Relaxed surfaces of B (Pnnm)

Miller indices refer to the conventional cell with roughly a = 5.0 Å, b = 5.6 Å, c = 6.9 Å. A slab's termination, or an adsorbate's site, needn't be the most stable one. Unless it was free, the lattice is the bulk crystal's, which may come from another functional.

A (011) slab (B84), relaxed in r2SCAN:
84
Lattice="5.0315 0 0 0 8.9138 0 0 0 26.4188" pbc="T T F"
B 1.257 3.061 7.066
B 1.259 7.518 7.066
B 3.33 0.843 7.43
B 4.217 5.3 7.43
B 1.859 1.688 7.547
B 0.657 6.145 7.547
B 0.618 4.427 7.563
B 1.898 8.884 7.563
B 3.348 2.332 8.358
B 4.186 3.839 8.428
B 4.199 6.789 8.358
B 3.362 8.296 8.428
B 0.864 0.818 8.78
B 4.246 0.845 8.844
B 1.652 5.275 8.78
B 3.301 5.302 8.844
B 1.726 2.31 9.286
B 0.754 3.854 9.33
B 0.79 6.767 9.286
B 1.762 8.31 9.33
B 3.29 1.776 10.032
B 4.257 6.233 10.032
B 3.28 0.021 10.154
B 4.267 4.478 10.154
B 1.725 0.924 10.331
B 0.791 5.381 10.331
B 0.868 2.473 10.97
B 1.648 6.93 10.97
B 4.196 2.644 11.121
B 3.351 7.101 11.121
B 3.33 4.24 11.705
B 4.217 8.697 11.705
B 0.769 0.674 11.892
B 1.747 5.131 11.892
B 1.778 3.38 12.03
B 0.738 7.837 12.03
B 4.265 1.33 12.706
B 3.283 5.787 12.706
B 3.329 2.892 12.797
B 4.219 7.349 12.797
B 0.827 4.307 13.172
B 4.205 4.367 13.247
B 1.689 8.764 13.172
B 3.342 8.824 13.247
B 0.813 1.325 13.622
B 1.703 5.782 13.622
B 1.749 2.887 13.713
B 0.767 7.344 13.713
B 4.294 0.837 14.389
B 3.254 5.294 14.389
B 3.285 3.543 14.527
B 4.263 8 14.527
B 1.701 4.434 14.714
B 0.815 8.891 14.714
B 1.681 1.573 15.298
B 0.835 6.03 15.298
B 3.384 1.744 15.449
B 4.163 6.201 15.449
B 4.24 3.293 16.088
B 3.307 7.75 16.088
B 0.765 4.196 16.265
B 1.751 8.653 16.265
B 0.774 2.441 16.387
B 1.741 6.898 16.387
B 3.27 0.364 17.089
B 4.242 1.907 17.132
B 4.277 4.821 17.089
B 3.306 6.364 17.132
B 1.731 3.372 17.575
B 3.379 3.399 17.639
B 0.785 7.829 17.575
B 4.168 7.856 17.639
B 1.67 0.378 17.991
B 0.846 4.835 17.991
B 0.832 1.885 18.061
B 1.683 6.342 18.061
B 4.375 2.529 18.872
B 4.413 4.247 18.855
B 3.172 6.986 18.872
B 3.134 8.704 18.855
B 0.815 3.374 18.989
B 1.701 7.831 18.989
B 3.772 1.156 19.352
B 3.775 5.613 19.352

A (112) slab (B140), relaxed in r2SCAN:
140
Lattice="7.528 0 0 -0.8021 10.2044 0 0 0 25.2732" pbc="T T F"
B 0.37 4.594 6.378
B 6.952 5.843 6.367
B 5.996 4.342 6.548
B 4.732 0.087 6.922
B 3.911 1.405 6.897
B 0.599 0.359 7.127
B 7.091 1.491 7.08
B 4.496 4.636 7.084
B 6.366 7.169 7.054
B 5.608 10.12 7.103
B 1.525 3.705 7.173
B 6.066 2.794 7.291
B 1.764 8.068 7.4
B 2.758 2.436 7.518
B 5.752 5.641 7.737
B 5.731 8.553 7.705
B 0.931 9.519 7.702
B 3.105 4.173 7.827
B 2.729 9.418 7.784
B 5.51 1.267 7.925
B 4.821 7.1 7.898
B 1.059 2.114 7.951
B 0.188 7.906 8.023
B 3.149 7.64 8.276
B 6.308 4.073 8.446
B 1.548 6.688 8.422
B 0.44 3.717 8.545
B 1.714 4.987 8.498
B 5.222 2.652 8.819
B 3.612 2.964 9.005
B 2.372 1.666 9.132
B 4.747 8.189 9.249
B 1.77 10.092 9.19
B 0.189 9.194 9.332
B 3.099 8.917 9.519
B 0.883 2.445 9.695
B 2.987 4.445 9.688
B 5.984 5.281 9.729
B 0.551 7.498 9.681
B 5.86 1.071 9.766
B 2.308 7.306 9.875
B 1.224 4.155 10.056
B 6.393 9.987 10.148
B 5.218 6.809 10.23
B 2.461 2.864 10.394
B 4.601 9.657 10.415
B 6.941 6.598 10.471
B 1.56 8.77 10.451
B 7.362 1.522 10.559
B 4.384 5.224 10.566
B 2.975 1.167 10.929
B -0.23 4.927 10.926
B 4.627 0.946 11.033
B 5.724 3.988 11.024
B 2.735 6.118 10.964
B 5.857 2.26 11.077
B 0.33 0.262 11.698
B 1.435 5.268 11.718
B 5.968 7.358 11.749
B 5.831 9.157 11.7
B 1.983 0.055 11.791
B 4.38 6.456 11.821
B 2.626 2.614 12.228
B -0.229 6.142 12.152
B 4.286 9.886 12.192
B 7.13 1.732 12.303
B 4.747 4.77 12.253
B 1.723 8.518 12.279
B 6.474 4.578 12.475
B 5.346 1.384 12.59
B 2.985 7.266 12.683
B 1.856 4.073 12.798
B 6.607 0.133 12.994
B 3.583 3.881 13.02
B 5.705 6.036 13.045
B 1.2 6.918 12.97
B 1.031 2.509 13.121
B 3.242 8.969 13.081
B 2.363 1.293 13.525
B 3.951 2.195 13.452
B 6.348 8.596 13.482
B 6.896 3.383 13.555
B 0.472 8.388 13.575
B 1.697 9.698 13.573
B 2.606 4.662 14.249
B 2.474 6.391 14.197
B 3.704 7.705 14.24
B 5.595 2.533 14.309
B 1.032 3.723 14.347
B 5.355 7.484 14.344
B 3.946 3.427 14.707
B 0.968 7.128 14.714
B 1.389 2.052 14.802
B 5.968 10.085 14.822
B 5.869 5.787 14.879
B 2.927 9.198 14.858
B 3.112 1.842 15.043
B 1.135 8.868 15.125
B 7.106 4.495 15.217
B 6.022 1.345 15.398
B 2.346 3.37 15.545
B 2.47 7.58 15.507
B 0.251 1.153 15.593
B 5.343 4.205 15.585
B -0.081 6.206 15.578
B 4.429 9.938 15.754
B -0.189 9.661 15.941
B 3.583 0.462 16.024
B 5.958 6.985 16.141
B 5.758 8.763 16.083
B 4.718 5.687 16.268
B 3.108 5.999 16.455
B 0.363 4.934 16.728
B 6.616 3.664 16.775
B 2.022 4.578 16.827
B 6.783 1.962 16.851
B 5.181 1.011 16.997
B 0.614 0.745 17.25
B -0.257 6.537 17.322
B 2.82 7.384 17.349
B 3.509 1.551 17.375
B 5.225 4.478 17.446
B 2.578 3.009 17.537
B 4.799 9.437 17.49
B 2.599 0.097 17.568
B 6.597 9.336 17.571
B 5.572 6.215 17.755
B 6.567 0.582 17.873
B 2.265 5.857 17.982
B 6.805 4.946 18.1
B 0.204 8.292 18.146
B 1.964 1.481 18.219
B 3.834 4.015 18.189
B 1.24 7.159 18.193
B 1.92 8.735 18.17
B 4.419 7.246 18.376
B 3.598 8.564 18.352
B 2.334 4.309 18.725
B 1.378 2.807 18.906
B 0.432 4.057 18.895

A (012) slab (B112), relaxed in r2SCAN:
112
Lattice="5.0315 0 0 0 13.1727 0 0 0 24.8501" pbc="T T F"
B 4.912 4.021 6.914
B 3.397 4.919 6.858
B 0.437 11.794 6.891
B 3.989 11.191 7.046
B 1.59 12.913 6.999
B 1.669 4.357 7.133
B 1.018 2.837 7.232
B 0.607 1.152 7.288
B 4.107 6.428 7.259
B 4.493 2.347 7.441
B 0.526 7.298 7.37
B 3.318 9.731 7.451
B 4.179 8.267 7.648
B 3.152 12.648 7.666
B 3.998 0.901 7.808
B 0.683 5.687 7.868
B 1.867 9.991 8.351
B 1.533 11.78 8.391
B 0.792 8.571 8.478
B 1.672 6.995 8.626
B 3.22 11.141 8.611
B 1.192 0.235 8.738
B 3.331 7.075 8.697
B 1.879 3.242 8.763
B 4.204 5.548 8.842
B 3.384 2.324 8.896
B 3.341 4.099 9.299
B 4.252 8.404 9.398
B 1.882 1.591 9.468
B 3.283 9.758 9.596
B 0.76 5.879 9.661
B 0.804 7.693 10.035
B 1.744 4.405 10.127
B 1.564 9.402 10.087
B 0.878 2.854 10.2
B 4.269 6.826 10.2
B 0.691 12.279 10.172
B 4.254 2.898 10.28
B 4.166 11.337 10.317
B 3.378 1.38 10.406
B 0.688 10.62 10.842
B 4.22 13.122 10.797
B 3.297 4.191 11.039
B 1.789 1.724 11.217
B 0.802 0.213 11.638
B 1.732 3.515 11.602
B 0.877 5.211 11.638
B 1.803 8.068 11.603
B 1.682 11.858 11.643
B 3.355 7.15 11.744
B 3.297 2.598 11.754
B 4.192 5.399 11.75
B 4.225 10.358 11.824
B 3.341 11.882 11.751
B 3.331 8.934 12.241
B 1.785 6.449 12.294
B 0.815 10.663 12.609
B 4.301 13.147 12.556
B 1.709 9.239 13.026
B 1.676 1.025 13.1
B 0.781 3.826 13.097
B 0.825 7.715 13.1
B 0.839 12.447 13.106
B 3.392 1.213 13.212
B 4.248 2.909 13.249
B 3.318 6.211 13.212
B 4.198 7.739 13.207
B 4.319 11.528 13.247
B 4.305 4.7 13.633
B 0.781 2.233 13.811
B 3.204 8.977 14.008
B 1.705 6.474 14.053
B 0.862 5.044 14.444
B 1.65 8.26 14.533
B 1.738 3.526 14.571
B 3.393 3.57 14.65
B 4.26 2.019 14.723
B 3.207 7.318 14.678
B 1.754 12.771 14.65
B 4.079 10.195 14.763
B 3.32 11.903 14.815
B 3.276 0.546 15.189
B 0.767 9.839 15.255
B 4.398 4.833 15.382
B 1.736 11.193 15.452
B 0.826 2.325 15.551
B 1.689 0.876 16.008
B 0.868 4.1 15.955
B 4.395 3.182 16.087
B 3.708 6.189 16.112
B 0.705 8.456 16.239
B 0.815 12.522 16.153
B 4.188 12.602 16.224
B 3.308 11.026 16.372
B 4.049 7.817 16.459
B 4.383 9.606 16.499
B 3.199 0.737 16.982
B 1.482 5.523 17.042
B 0.636 6.948 17.184
B 1.663 11.33 17.202
B 1.978 4.077 17.409
B 0.802 9.866 17.399
B 3.042 12.299 17.48
B 3.534 3.587 17.618
B 3.123 5.272 17.562
B 1.592 13.169 17.591
B 4.185 2.067 17.717
B 1.473 8.406 17.804
B 2.397 2.403 17.936
B 4.106 6.684 17.851
B 0.881 1.505 17.992
B 2.953 7.803 17.959

A (102) slab (B112), relaxed in r2SCAN:
112
Lattice="5.5996 0 0 0 12.2216 0 0 0 24.5263" pbc="T T F"
B 2.792 3.744 6.905
B 3.54 10.688 7.008
B 5.355 10.841 6.967
B 5.108 1.416 7.071
B 4.121 2.79 7.073
B 4.313 12.107 7.084
B 5.399 7.729 7.273
B 2.813 9.165 7.307
B 0.411 0.072 7.379
B 1.408 8.247 7.508
B 1.778 5.084 7.573
B 0.015 9.359 7.662
B 1.349 3.474 7.809
B 0.798 6.472 7.861
B 3.451 5.267 7.983
B 4.13 8.461 8.097
B 5.486 2.758 8.174
B 2.713 2.603 8.305
B 4.49 6.635 8.269
B 4.049 3.733 8.537
B 3.163 11.744 8.498
B 0.001 1.033 8.878
B 1.489 12.159 8.931
B 2.406 4.171 9.007
B 1.213 9.199 8.974
B 2.775 1.153 9.104
B 1.558 7.438 9.124
B 4.999 9.4 9.363
B 2.176 10.541 9.423
B 4.256 0.357 9.628
B 0.106 6.553 9.593
B 4.383 7.739 9.74
B 2.879 6.724 9.825
B 3.971 10.801 9.842
B 5.161 3.579 9.969
B 0.465 8.175 10.259
B 1.529 0.988 10.367
B 1.273 3.987 10.443
B 0.012 5.208 10.579
B 2.741 5.173 10.578
B 1.243 11.451 10.578
B 3.332 1.242 10.822
B 0.567 2.359 10.858
B 4.126 4.433 11.134
B 2.729 10.641 11.084
B 5.479 10.723 11.178
B 4.385 2.651 11.305
B 3.332 7.683 11.327
B 4.01 11.839 11.259
B 2.28 0.007 11.734
B 1.259 4.992 11.833
B 1.576 8.045 11.781
B 1.529 3.234 12.034
B 0.105 9.21 11.953
B 2.843 9.266 11.986
B 2.312 6.404 12.219
B 5.111 5.3 12.307
B 0.044 2.438 12.541
B 4.329 8.47 12.492
B 2.905 2.494 12.574
B 4.376 3.659 12.745
B 4.059 6.712 12.694
B 5.08 11.697 12.793
B 0.532 4.021 13.199
B 1.585 9.053 13.222
B 2.679 0.98 13.348
B 1.21 12.087 13.267
B 5.529 1.063 13.442
B 1.326 7.27 13.392
B 3.367 9.344 13.668
B 0.533 10.461 13.704
B 4.043 0.253 13.948
B 2.812 6.496 13.948
B 5.541 6.53 13.948
B 4.073 7.717 14.083
B 4.328 10.716 14.159
B 3.265 3.529 14.267
B 2.361 8.125 14.557
B 1.172 0.903 14.685
B 0.079 4.979 14.701
B 1.583 3.965 14.786
B 2.905 5.15 14.933
B 1.457 11.347 14.898
B 4.975 1.163 15.103
B 2.199 2.303 15.164
B 4.358 4.265 15.402
B 5.575 10.551 15.422
B 5.206 7.532 15.519
B 4.013 2.504 15.552
B 2.801 10.671 15.649
B 4.289 11.766 15.595
B 1.249 7.971 15.99
B 0.363 12.181 16.029
B 5.513 9.101 16.221
B 1.69 5.068 16.258
B 1.33 3.243 16.43
B 2.686 8.946 16.352
B 0.651 6.436 16.544
B 3.598 5.232 16.666
B 4.149 8.229 16.718
B 2.815 2.345 16.864
B 4.208 3.457 17.018
B 4.577 6.619 16.954
B 3.21 11.631 17.147
B 0.013 2.539 17.219
B 2.599 3.975 17.254
B 1.513 11.818 17.442
B 0.74 1.016 17.518
B 1.321 8.914 17.453
B 2.308 10.287 17.455
B 2.555 0.863 17.559
B 5.592 7.959 17.621
